Relaxed structures from a DFT study of SiHCl3 adsorbed on fluorinated β-Ga2O3(010), with 2.9 terminal F and 8.7 bridging F per nm²

They can include metastable forms and reference structures, such as a clean host or a free molecule. Learned potentials proposed many of the starting structures, and made any amorphous part.

A slab (Cl3F32Ga48HO56Si), relaxed in r2SCAN+rVV10 with the first 48 atoms held:
141
Lattice="11.595 0 0 -2.9132 11.8541 0 0 0 31" pbc="T T F"
F 0.421 1.846 5.002
F 6.207 1.847 5.006
F 2.45 10.017 5.001
F 8.243 10.016 5
F 1.438 5.93 5.186
F 7.235 5.929 5.186
F 4.337 5.929 5.371
F 10.134 5.93 5.371
Ga 0.072 5.023 6.224
Ga 5.868 5.022 6.224
Ga 2.802 6.839 6.224
Ga 8.6 6.838 6.224
F 1.545 0.019 6.572
F 7.342 0.02 6.572
Ga 1.179 1.976 6.566
Ga 6.975 1.976 6.567
O 1.456 3.825 6.609
F 4.438 3.794 6.647
O 7.253 3.825 6.608
F 10.237 3.793 6.646
O 1.418 8.035 6.608
O 7.216 8.034 6.609
F -1.565 8.067 6.646
F 4.232 8.066 6.645
Ga 1.692 9.885 6.566
Ga 7.489 9.884 6.566
F 1.327 11.842 6.574
F 7.125 11.844 6.573
O 0.003 5.939 7.832
O 2.871 5.923 7.832
O 5.801 5.938 7.832
O 8.669 5.922 7.832
O 2.711 2.022 7.922
O 8.508 2.022 7.923
Ga 2.882 4.02 7.894
Ga 8.68 4.019 7.893
Ga -0.009 7.841 7.893
Ga 5.79 7.84 7.894
O 0.161 9.838 7.921
O 5.959 9.839 7.92
Ga 4.268 1.071 8.055
Ga 10.066 1.071 8.054
O 0.104 1.823 8.086
O 5.9 1.823 8.087
O 2.77 10.037 8.085
O 8.567 10.038 8.085
Ga -1.396 10.79 8.053
Ga 4.402 10.79 8.053
Ga -0.033 4.846 9.318
Ga 5.756 4.849 9.322
Ga 2.908 7.017 9.315
Ga 8.705 7.011 9.323
O 4.157 3.96 9.374
O 9.953 3.973 9.374
O -1.285 7.891 9.377
O 4.515 7.893 9.373
O 1.535 3.839 9.471
O 7.334 3.855 9.467
O 1.332 8.013 9.468
O 7.136 8.017 9.469
O 4.263 0.058 9.584
O 10.059 0.063 9.586
Ga 1.343 1.843 9.567
Ga 7.139 1.859 9.559
Ga 1.529 10.002 9.561
Ga 7.339 10.008 9.566
O -1.393 11.784 9.608
O 4.404 11.802 9.586
O 2.815 5.976 10.843
Ga 2.98 4.061 10.891
Ga 8.77 4.089 10.885
O 0.066 5.867 10.86
O 5.865 5.876 10.859
O 8.613 6.008 10.876
Ga -0.118 7.783 10.892
Ga 5.697 7.789 10.887
O 2.787 2.072 10.99
O 8.581 2.091 10.98
O 0.08 9.777 10.996
O 5.881 9.779 10.98
Ga 4.363 1.082 11.122
Ga 10.152 1.089 11.126
O 0.181 1.935 11.089
O 5.962 1.972 11.073
O 2.702 9.9 11.076
O 8.502 9.903 11.09
Ga 4.307 10.78 11.127
Ga -1.49 10.79 11.185
O 4.219 4.131 12.37
O 10.006 4.107 12.353
Ga 0.051 4.83 12.374
Ga 5.853 4.876 12.398
Ga 2.842 6.979 12.371
Ga 8.635 7.027 12.411
O -1.305 7.727 12.415
O 4.459 7.746 12.361
O 1.615 3.906 12.521
O 7.404 3.918 12.523
O 1.292 7.935 12.489
O 7.061 7.954 12.536
O 7.242 0.018 12.614
O 10.088 0.011 12.615
Ga 1.437 1.879 12.591
Ga 7.236 1.92 12.552
Ga 1.42 9.956 12.554
Ga 7.213 9.964 12.562
O 1.411 11.852 12.612
O -1.461 11.826 12.723
O 2.874 2.12 13.842
F -0.133 2.188 13.767
F 5.683 2.156 13.805
F 2.969 9.718 13.802
F 8.724 9.734 13.808
O 5.781 9.758 13.84
O 8.642 2.127 13.856
Ga 3.133 3.962 13.879
Ga 8.933 3.968 13.873
F 0.017 5.899 13.883
F 2.752 5.923 13.866
F 5.876 5.949 13.887
F 8.556 5.915 13.876
Ga -0.105 7.855 13.874
Ga 5.527 7.911 13.882
O 0.002 9.712 13.856
Ga 4.264 0.923 14.213
Ga 10.021 0.935 14.223
Ga 4.397 10.956 14.223
Ga -1.399 10.877 14.365
F 5.798 0.009 15.073
F 11.464 0.1 15.091
F 2.979 0.022 15.26
F 8.634 0.016 15.264
F -1.476 7.737 15.282
F 9.713 4.12 15.431
F 4.756 7.771 15.445
F 3.843 4.128 15.464
Cl 1.081 7.668 15.976
Cl -1.688 10.039 16.665
Si -0.876 8.035 16.92
Cl 9.487 6.587 17.64
H -0.201 8.427 18.167

A slab (Cl3F32Ga48HO56Si), relaxed in r2SCAN+rVV10 with the first 48 atoms held:
141
Lattice="11.595 0 0 -2.9132 11.8541 0 0 0 31" pbc="T T F"
F 0.421 1.846 5.002
F 6.207 1.847 5.006
F 2.45 10.017 5.001
F 8.243 10.016 5
F 1.438 5.93 5.186
F 7.235 5.929 5.186
F 4.337 5.929 5.371
F 10.134 5.93 5.371
Ga 0.072 5.023 6.224
Ga 5.868 5.022 6.224
Ga 2.802 6.839 6.224
Ga 8.6 6.838 6.224
F 1.545 0.019 6.572
F 7.342 0.02 6.572
Ga 1.179 1.976 6.566
Ga 6.975 1.976 6.567
O 1.456 3.825 6.609
F 4.438 3.794 6.647
O 7.253 3.825 6.608
F 10.237 3.793 6.646
O 1.418 8.035 6.608
O 7.216 8.034 6.609
F -1.565 8.067 6.646
F 4.232 8.066 6.645
Ga 1.692 9.885 6.566
Ga 7.489 9.884 6.566
F 1.327 11.842 6.574
F 7.125 11.844 6.573
O 0.003 5.939 7.832
O 2.871 5.923 7.832
O 5.801 5.938 7.832
O 8.669 5.922 7.832
O 2.711 2.022 7.922
O 8.508 2.022 7.923
Ga 2.882 4.02 7.894
Ga 8.68 4.019 7.893
Ga -0.009 7.841 7.893
Ga 5.79 7.84 7.894
O 0.161 9.838 7.921
O 5.959 9.839 7.92
Ga 4.268 1.071 8.055
Ga 10.066 1.071 8.054
O 0.104 1.823 8.086
O 5.9 1.823 8.087
O 2.77 10.037 8.085
O 8.567 10.038 8.085
Ga -1.396 10.79 8.053
Ga 4.402 10.79 8.053
Ga -0.033 4.85 9.322
Ga 5.763 4.846 9.316
Ga 2.914 7.012 9.322
Ga 8.704 7.015 9.317
O 4.157 3.969 9.373
O 9.957 3.97 9.373
O -1.283 7.889 9.375
O 4.514 7.9 9.374
O 1.536 3.845 9.469
O 7.338 3.848 9.468
O 1.337 8.007 9.468
O 7.136 8.023 9.47
O 4.266 0.058 9.587
O 10.065 0.075 9.607
Ga 1.334 1.853 9.564
Ga 7.142 1.857 9.561
Ga 1.533 10.001 9.56
Ga 7.329 10.017 9.567
O -1.388 11.797 9.587
O 4.407 11.801 9.584
O 5.859 5.885 10.845
Ga 2.977 4.072 10.886
Ga 8.788 4.077 10.886
O 0.061 5.857 10.871
O 2.808 5.986 10.859
O 8.605 5.994 10.859
Ga -0.102 7.773 10.887
Ga 5.69 7.8 10.891
O 2.792 2.081 10.98
O 8.591 2.083 10.992
O 0.089 9.769 10.983
O 5.884 9.788 10.99
Ga 4.365 1.079 11.128
O 0.171 1.958 11.088
O 5.969 1.96 11.076
O 2.708 9.89 11.075
O 8.492 9.923 11.091
Ga -1.482 10.773 11.127
Ga 4.307 10.779 11.123
Ga 10.162 1.072 11.181
O 4.218 4.113 12.358
O 9.985 4.131 12.395
Ga 0.043 4.834 12.403
Ga 5.836 4.879 12.373
Ga 2.818 6.987 12.397
Ga 8.618 7.025 12.377
O -1.337 7.748 12.361
O 4.453 7.732 12.371
O 1.616 3.907 12.531
O 7.388 3.924 12.493
O 1.268 7.946 12.526
O 7.058 7.955 12.525
O 7.258 0.01 12.612
Ga 1.459 1.899 12.56
Ga 7.251 1.907 12.552
Ga 1.432 9.941 12.555
Ga 7.232 9.981 12.59
O 1.426 11.842 12.617
O -1.421 11.852 12.616
O 10.133 0.033 12.716
F -0.055 2.131 13.805
O 2.89 2.104 13.84
F 5.702 2.144 13.802
O 8.672 2.145 13.848
F 2.987 9.708 13.808
O 5.796 9.743 13.842
F 8.801 9.681 13.781
Ga 3.151 3.95 13.879
Ga 8.812 3.998 13.868
F 0.126 5.943 13.866
F 2.8 5.912 13.885
F 5.915 5.935 13.869
F 8.635 5.952 13.884
Ga -0.258 7.89 13.877
Ga 5.539 7.9 13.88
O 0.02 9.733 13.859
Ga 4.274 0.907 14.226
Ga -1.358 10.933 14.225
Ga 4.407 10.942 14.215
Ga 10.072 0.984 14.356
F 5.785 0.001 15.075
F -2.811 11.781 15.094
F 10.125 4.148 15.249
F 0.027 11.848 15.264
F 5.702 11.843 15.259
F 3.919 4.09 15.443
F -1.001 7.703 15.451
F 4.838 7.733 15.469
Cl 7.572 4.131 16.013
Cl 10.326 1.873 16.684
Si 9.475 3.827 16.964
H 10.344 4.935 17.355
Cl 8.659 3.378 18.825

A slab (Cl3F32Ga48HO56Si), relaxed in r2SCAN+rVV10 with the first 48 atoms held:
141
Lattice="11.595 0 0 -2.9132 11.8541 0 0 0 31" pbc="T T F"
F 0.421 1.846 5.002
F 6.207 1.847 5.006
F 2.45 10.017 5.001
F 8.243 10.016 5
F 1.438 5.93 5.186
F 7.235 5.929 5.186
F 4.337 5.929 5.371
F 10.134 5.93 5.371
Ga 0.072 5.023 6.224
Ga 5.868 5.022 6.224
Ga 2.802 6.839 6.224
Ga 8.6 6.838 6.224
F 1.545 0.019 6.572
F 7.342 0.02 6.572
Ga 1.179 1.976 6.566
Ga 6.975 1.976 6.567
O 1.456 3.825 6.609
F 4.438 3.794 6.647
O 7.253 3.825 6.608
F 10.237 3.793 6.646
O 1.418 8.035 6.608
O 7.216 8.034 6.609
F -1.565 8.067 6.646
F 4.232 8.066 6.645
Ga 1.692 9.885 6.566
Ga 7.489 9.884 6.566
F 1.327 11.842 6.574
F 7.125 11.844 6.573
O 0.003 5.939 7.832
O 2.871 5.923 7.832
O 5.801 5.938 7.832
O 8.669 5.922 7.832
O 2.711 2.022 7.922
O 8.508 2.022 7.923
Ga 2.882 4.02 7.894
Ga 8.68 4.019 7.893
Ga -0.009 7.841 7.893
Ga 5.79 7.84 7.894
O 0.161 9.838 7.921
O 5.959 9.839 7.92
Ga 4.268 1.071 8.055
Ga 10.066 1.071 8.054
O 0.104 1.823 8.086
O 5.9 1.823 8.087
O 2.77 10.037 8.085
O 8.567 10.038 8.085
Ga -1.396 10.79 8.053
Ga 4.402 10.79 8.053
Ga -0.034 4.846 9.316
Ga 5.765 4.85 9.322
Ga 2.906 7.016 9.318
Ga 8.711 7.011 9.322
O 4.159 3.97 9.374
O 9.955 3.969 9.373
O -1.284 7.9 9.374
O 4.516 7.889 9.375
O 1.541 3.848 9.469
O 7.334 3.844 9.47
O 1.339 8.023 9.471
O 7.134 8.007 9.468
O 4.267 0.074 9.608
O 10.064 0.058 9.587
Ga 1.345 1.857 9.561
Ga 7.132 1.853 9.565
Ga 1.532 10.016 9.567
Ga 7.331 10.001 9.56
O -1.39 11.801 9.584
O 4.409 11.797 9.587
O 0.061 5.884 10.845
Ga 2.991 4.077 10.887
Ga 8.775 4.072 10.886
O 5.859 5.857 10.872
O 2.807 5.994 10.86
O 8.605 5.986 10.86
Ga -0.107 7.799 10.892
Ga 5.696 7.773 10.887
O 2.794 2.083 10.993
O 8.59 2.081 10.98
O 0.087 9.787 10.991
O 5.887 9.769 10.983
Ga 10.163 1.079 11.128
O 0.172 1.96 11.076
O 5.968 1.957 11.089
O 2.694 9.923 11.091
O 8.506 9.89 11.075
Ga -1.49 10.778 11.123
Ga 4.315 10.773 11.127
Ga 4.364 1.071 11.182
O 4.189 4.132 12.396
O 10.017 4.112 12.357
Ga 5.841 4.834 12.404
Ga 0.039 4.879 12.373
Ga 2.821 7.024 12.379
Ga 8.616 6.986 12.398
O -1.344 7.732 12.371
O 4.461 7.748 12.362
O 1.591 3.924 12.494
O 7.415 3.906 12.531
O 7.066 7.945 12.527
O 1.261 7.955 12.525
O 1.462 0.009 12.613
Ga 1.454 1.906 12.553
Ga 7.257 1.899 12.561
Ga 7.23 9.941 12.556
Ga 1.435 9.98 12.591
O 7.224 11.842 12.617
O 4.377 11.851 12.617
O 4.336 0.032 12.717
F -0.095 2.143 13.802
O 2.876 2.144 13.849
F 5.743 2.131 13.806
O 8.688 2.104 13.842
O -0.001 9.742 13.843
F 3.003 9.681 13.782
F 8.785 9.708 13.808
Ga 8.95 3.95 13.879
Ga 3.014 3.998 13.868
F 0.118 5.935 13.869
F 5.925 5.943 13.867
F 8.599 5.91 13.885
F 2.837 5.951 13.886
Ga -0.259 7.899 13.88
Ga 5.54 7.89 13.878
O 5.818 9.732 13.86
Ga 10.072 0.906 14.226
Ga -1.39 10.941 14.215
Ga 4.441 10.932 14.226
Ga 4.275 0.983 14.357
F 11.583 0.001 15.075
F 2.987 11.781 15.094
F 4.324 4.149 15.252
F -0.097 11.842 15.259
F 5.825 11.847 15.264
F 9.727 4.089 15.439
F 4.792 7.703 15.449
F -0.964 7.732 15.467
Cl 1.769 4.127 16.01
Cl 4.526 1.87 16.683
Si 3.669 3.821 16.965
H 4.539 4.927 17.362
Cl 2.847 3.367 18.823

A slab (Cl3F32Ga48HO56Si), relaxed in r2SCAN+rVV10 with the first 48 atoms held:
141
Lattice="11.595 0 0 -2.9132 11.8541 0 0 0 31" pbc="T T F"
F 0.421 1.846 5.002
F 6.207 1.847 5.006
F 2.45 10.017 5.001
F 8.243 10.016 5
F 1.438 5.93 5.186
F 7.235 5.929 5.186
F 4.337 5.929 5.371
F 10.134 5.93 5.371
Ga 0.072 5.023 6.224
Ga 5.868 5.022 6.224
Ga 2.802 6.839 6.224
Ga 8.6 6.838 6.224
F 1.545 0.019 6.572
F 7.342 0.02 6.572
Ga 1.179 1.976 6.566
Ga 6.975 1.976 6.567
O 1.456 3.825 6.609
F 4.438 3.794 6.647
O 7.253 3.825 6.608
F 10.237 3.793 6.646
O 1.418 8.035 6.608
O 7.216 8.034 6.609
F -1.565 8.067 6.646
F 4.232 8.066 6.645
Ga 1.692 9.885 6.566
Ga 7.489 9.884 6.566
F 1.327 11.842 6.574
F 7.125 11.844 6.573
O 0.003 5.939 7.832
O 2.871 5.923 7.832
O 5.801 5.938 7.832
O 8.669 5.922 7.832
O 2.711 2.022 7.922
O 8.508 2.022 7.923
Ga 2.882 4.02 7.894
Ga 8.68 4.019 7.893
Ga -0.009 7.841 7.893
Ga 5.79 7.84 7.894
O 0.161 9.838 7.921
O 5.959 9.839 7.92
Ga 4.268 1.071 8.055
Ga 10.066 1.071 8.054
O 0.104 1.823 8.086
O 5.9 1.823 8.087
O 2.77 10.037 8.085
O 8.567 10.038 8.085
Ga -1.396 10.79 8.053
Ga 4.402 10.79 8.053
Ga 5.764 4.85 9.322
Ga -0.036 4.853 9.326
Ga 2.909 7.008 9.327
Ga 8.705 7.011 9.321
O 4.157 3.973 9.376
O 9.954 3.97 9.372
O -1.284 7.89 9.374
O 4.515 7.89 9.373
O 7.336 3.847 9.471
O 1.538 3.85 9.472
O 1.336 8.011 9.471
O 7.132 8.014 9.473
O 4.264 0.062 9.588
O 10.062 0.06 9.588
Ga 1.342 1.857 9.559
Ga 7.139 1.858 9.563
Ga 1.533 10.003 9.559
Ga 7.33 10.003 9.563
O -1.391 11.797 9.588
O 4.407 11.8 9.588
Ga 2.982 4.082 10.892
Ga 8.785 4.076 10.894
O 0.065 5.87 10.871
O 5.862 5.869 10.867
O 2.811 5.994 10.874
O 8.606 5.991 10.862
Ga -0.11 7.781 10.891
Ga 5.682 7.784 10.896
O 2.79 2.086 10.983
O 8.588 2.079 10.99
O 0.083 9.775 10.981
O 5.881 9.781 10.992
Ga 4.364 1.087 11.128
Ga 10.161 1.078 11.133
O 0.172 1.952 11.075
O 5.97 1.963 11.082
O 2.703 9.906 11.075
O 8.498 9.899 11.085
Ga -1.49 10.775 11.128
Ga 4.308 10.783 11.133
O 4.222 4.103 12.37
O 10.023 4.093 12.354
Ga 5.856 4.848 12.392
Ga 0.051 4.856 12.409
Ga 2.825 7.013 12.41
Ga 8.611 7.005 12.391
O -1.352 7.757 12.366
O 4.453 7.767 12.361
O 1.609 3.901 12.532
O 7.416 3.911 12.527
O 7.053 7.947 12.536
O 1.263 7.96 12.532
O 1.46 0.006 12.621
O 4.323 -0.001 12.619
O 7.265 0.019 12.627
Ga 1.45 1.907 12.553
Ga 7.252 1.924 12.564
Ga 7.218 9.941 12.565
Ga 1.421 9.952 12.553
O 7.203 11.845 12.629
F -0.096 2.111 13.793
F 5.684 2.14 13.808
F 8.776 9.717 13.82
O -0.002 9.756 13.847
F 2.97 9.755 13.792
O 2.873 2.106 13.851
O 8.667 2.118 13.878
Ga 3.13 3.954 13.877
Ga 8.976 3.958 13.911
F 2.764 5.897 13.866
F 5.824 5.947 13.876
F 8.617 5.893 13.859
F 0.104 5.967 13.868
Ga -0.269 7.908 13.88
Ga 5.512 7.913 13.914
O 5.802 9.752 13.879
Ga 4.257 0.908 14.226
Ga 10.058 0.915 14.232
Ga -1.387 10.949 14.229
Ga 4.409 10.953 14.229
F 5.792 0.015 15.094
F 8.673 11.849 15.094
F 2.892 0.003 15.272
F 8.688 0.007 15.277
F 10.081 4.071 15.274
F 4.367 7.796 15.256
F -1.03 7.774 15.45
F 3.853 4.111 15.468
Cl 7.085 4.11 16.047
Cl 7.331 7.508 16.016
H 5.001 5.954 16.814
Si 6.452 5.868 16.918
Cl 7.094 5.854 18.834

A slab (Cl3F32Ga48HO56Si), relaxed in r2SCAN+rVV10 with the first 48 atoms held:
141
Lattice="11.595 0 0 -2.9132 11.8541 0 0 0 31" pbc="T T F"
F 0.421 1.846 5.002
F 6.207 1.847 5.006
F 2.45 10.017 5.001
F 8.243 10.016 5
F 1.438 5.93 5.186
F 7.235 5.929 5.186
F 4.337 5.929 5.371
F 10.134 5.93 5.371
Ga 0.072 5.023 6.224
Ga 5.868 5.022 6.224
Ga 2.802 6.839 6.224
Ga 8.6 6.838 6.224
F 1.545 0.019 6.572
F 7.342 0.02 6.572
Ga 1.179 1.976 6.566
Ga 6.975 1.976 6.567
O 1.456 3.825 6.609
F 4.438 3.794 6.647
O 7.253 3.825 6.608
F 10.237 3.793 6.646
O 1.418 8.035 6.608
O 7.216 8.034 6.609
F -1.565 8.067 6.646
F 4.232 8.066 6.645
Ga 1.692 9.885 6.566
Ga 7.489 9.884 6.566
F 1.327 11.842 6.574
F 7.125 11.844 6.573
O 0.003 5.939 7.832
O 2.871 5.923 7.832
O 5.801 5.938 7.832
O 8.669 5.922 7.832
O 2.711 2.022 7.922
O 8.508 2.022 7.923
Ga 2.882 4.02 7.894
Ga 8.68 4.019 7.893
Ga -0.009 7.841 7.893
Ga 5.79 7.84 7.894
O 0.161 9.838 7.921
O 5.959 9.839 7.92
Ga 4.268 1.071 8.055
Ga 10.066 1.071 8.054
O 0.104 1.823 8.086
O 5.9 1.823 8.087
O 2.77 10.037 8.085
O 8.567 10.038 8.085
Ga -1.396 10.79 8.053
Ga 4.402 10.79 8.053
Ga 5.765 4.848 9.322
Ga -0.034 4.851 9.324
Ga 2.907 7.017 9.314
Ga 8.709 7.007 9.323
O 4.159 3.969 9.376
O 9.955 3.971 9.38
O -1.284 7.892 9.375
O 4.514 7.892 9.371
O 1.54 3.849 9.472
O 7.335 3.845 9.473
O 1.335 8.018 9.469
O 7.135 8.007 9.467
O 4.264 0.073 9.604
O 10.065 0.06 9.587
Ga 1.343 1.861 9.563
Ga 7.135 1.857 9.56
Ga 1.526 10.013 9.562
Ga 7.329 10.002 9.558
O -1.393 11.805 9.583
O 4.411 11.8 9.583
Ga 2.99 4.081 10.894
Ga 8.783 4.072 10.902
O 0.056 5.873 10.865
O 5.858 5.862 10.869
O 2.808 5.994 10.853
O 8.603 5.982 10.863
Ga -0.112 7.794 10.894
Ga 5.692 7.777 10.886
O 2.794 2.087 10.998
O 8.593 2.084 10.981
O 0.08 9.79 10.983
O 5.886 9.772 10.975
Ga 10.166 1.08 11.128
O 0.172 1.968 11.081
O 5.969 1.953 11.084
O 2.691 9.919 11.08
O 8.504 9.894 11.073
Ga -1.493 10.784 11.124
Ga 4.311 10.769 11.118
Ga 4.362 1.073 11.171
O 4.21 4.116 12.392
O 10 4.125 12.404
Ga 5.851 4.85 12.404
Ga 0.041 4.87 12.4
Ga 2.805 7.039 12.363
Ga 8.607 6.99 12.396
O -1.36 7.745 12.367
O 4.448 7.762 12.35
Ga 7.255 1.893 12.545
O 1.599 3.921 12.529
O 7.408 3.902 12.538
O 7.054 7.944 12.519
O 1.237 7.964 12.505
Ga 7.228 9.941 12.548
O 1.461 0.013 12.617
Ga 1.456 1.915 12.563
Ga 1.425 9.97 12.575
O 4.373 11.847 12.606
O 7.224 11.844 12.617
O 4.325 0.019 12.698
F -0.103 2.136 13.803
F 5.711 2.091 13.8
O 8.668 2.094 13.836
F 2.747 5.972 13.836
O -0.005 9.747 13.849
F 2.992 9.675 13.763
O 5.821 9.736 13.846
F 8.777 9.709 13.804
O 2.857 2.139 13.871
Ga 3.083 3.998 13.881
Ga 8.91 3.95 13.922
F 8.555 5.92 13.887
F 0.085 5.953 13.882
F 5.867 5.953 13.871
Ga -0.279 7.905 13.879
Ga 5.518 7.894 13.874
Ga 10.07 0.908 14.223
Ga -1.397 10.939 14.217
Ga 4.442 10.917 14.209
Ga 4.242 0.953 14.33
F 3.014 11.764 15.087
F -2.913 11.851 15.081
F -0.078 11.835 15.28
F 5.839 11.842 15.267
F -1.034 7.758 15.449
F 6.552 3.854 15.547
F 3.666 4.302 15.498
F 4.789 7.777 15.457
Cl 9.772 4.06 15.894
H 7.467 1.81 16.645
Cl 4.584 1.872 16.691
Si 6.437 2.836 16.753
Cl 6.474 3.849 18.481

A slab (Cl3F32Ga48HO56Si), relaxed in r2SCAN+rVV10 with the first 48 atoms held:
141
Lattice="11.595 0 0 -2.9132 11.8541 0 0 0 31" pbc="T T F"
F 0.421 1.846 5.002
F 6.207 1.847 5.006
F 2.45 10.017 5.001
F 8.243 10.016 5
F 1.438 5.93 5.186
F 7.235 5.929 5.186
F 4.337 5.929 5.371
F 10.134 5.93 5.371
Ga 0.072 5.023 6.224
Ga 5.868 5.022 6.224
Ga 2.802 6.839 6.224
Ga 8.6 6.838 6.224
F 1.545 0.019 6.572
F 7.342 0.02 6.572
Ga 1.179 1.976 6.566
Ga 6.975 1.976 6.567
O 1.456 3.825 6.609
F 4.438 3.794 6.647
O 7.253 3.825 6.608
F 10.237 3.793 6.646
O 1.418 8.035 6.608
O 7.216 8.034 6.609
F -1.565 8.067 6.646
F 4.232 8.066 6.645
Ga 1.692 9.885 6.566
Ga 7.489 9.884 6.566
F 1.327 11.842 6.574
F 7.125 11.844 6.573
O 0.003 5.939 7.832
O 2.871 5.923 7.832
O 5.801 5.938 7.832
O 8.669 5.922 7.832
O 2.711 2.022 7.922
O 8.508 2.022 7.923
Ga 2.882 4.02 7.894
Ga 8.68 4.019 7.893
Ga -0.009 7.841 7.893
Ga 5.79 7.84 7.894
O 0.161 9.838 7.921
O 5.959 9.839 7.92
Ga 4.268 1.071 8.055
Ga 10.066 1.071 8.054
O 0.104 1.823 8.086
O 5.9 1.823 8.087
O 2.77 10.037 8.085
O 8.567 10.038 8.085
Ga -1.396 10.79 8.053
Ga 4.402 10.79 8.053
Ga 5.766 4.846 9.317
Ga -0.035 4.854 9.326
Ga 2.907 7.017 9.316
Ga 8.707 7.007 9.325
O 4.159 3.969 9.37
O 9.957 3.971 9.377
O -1.283 7.889 9.376
O 4.514 7.893 9.377
O 1.539 3.85 9.471
O 7.337 3.845 9.47
O 1.334 8.017 9.471
O 7.135 8.008 9.469
O 4.263 0.07 9.602
O 10.067 0.059 9.587
Ga 1.342 1.859 9.564
Ga 7.138 1.855 9.559
Ga 1.528 10.011 9.563
Ga 7.33 10 9.557
O -1.392 11.803 9.585
O 4.411 11.798 9.584
Ga 2.985 4.08 10.88
Ga 8.786 4.071 10.898
O 0.062 5.873 10.869
O 5.861 5.867 10.858
O 2.811 5.995 10.858
O 8.604 5.983 10.865
Ga -0.114 7.79 10.897
Ga 5.69 7.778 10.894
O 2.792 2.086 10.999
O 8.594 2.08 10.978
O 0.081 9.786 10.988
O 5.885 9.768 10.975
Ga 10.167 1.081 11.127
O 0.173 1.967 11.083
O 5.971 1.953 11.077
O 2.694 9.914 11.082
O 8.506 9.896 11.073
Ga -1.489 10.787 11.128
Ga 4.312 10.77 11.121
Ga 4.364 1.075 11.165
O 4.22 4.11 12.357
O 10.006 4.117 12.39
Ga 5.86 4.843 12.382
Ga 0.041 4.866 12.406
Ga 2.808 7.026 12.378
Ga 8.609 6.983 12.405
O -1.358 7.741 12.372
O 4.457 7.741 12.381
Ga 7.257 1.895 12.548
O 1.604 3.919 12.528
O 7.415 3.898 12.518
O 7.058 7.944 12.532
O 1.245 7.958 12.519
Ga 7.233 9.943 12.546
O 1.462 0.018 12.622
Ga 1.452 1.919 12.568
Ga 1.424 9.97 12.575
O 7.226 11.846 12.616
O 4.367 11.852 12.607
O 4.316 0.02 12.686
F -0.107 2.141 13.814
F 5.691 2.105 13.767
O 8.669 2.095 13.845
F 5.888 5.938 13.849
O -0.006 9.749 13.848
F 2.991 9.681 13.765
O 5.81 9.745 13.82
F 8.78 9.714 13.806
O 2.856 2.145 13.892
Ga 8.906 3.948 13.907
Ga 3.121 3.986 13.853
F 0.082 5.947 13.888
F 2.744 5.936 13.853
F 8.564 5.91 13.895
Ga -0.277 7.904 13.884
Ga 5.539 7.898 13.901
Ga 10.063 0.907 14.223
Ga -1.391 10.944 14.222
Ga 4.435 10.929 14.214
Ga 4.258 0.952 14.32
F 0.002 -0.001 15.082
F 2.976 11.777 15.067
F -0.056 11.841 15.28
F 5.825 11.838 15.264
F 3.941 4.294 15.387
F 6.656 3.824 15.459
F 9.7 4.082 15.459
F -1.008 7.768 15.465
Cl 4.789 7.755 15.905
Cl 4.658 1.882 16.737
Si 5.994 3.487 16.861
H 5.332 4.639 17.456
Cl 7.495 2.805 18.024
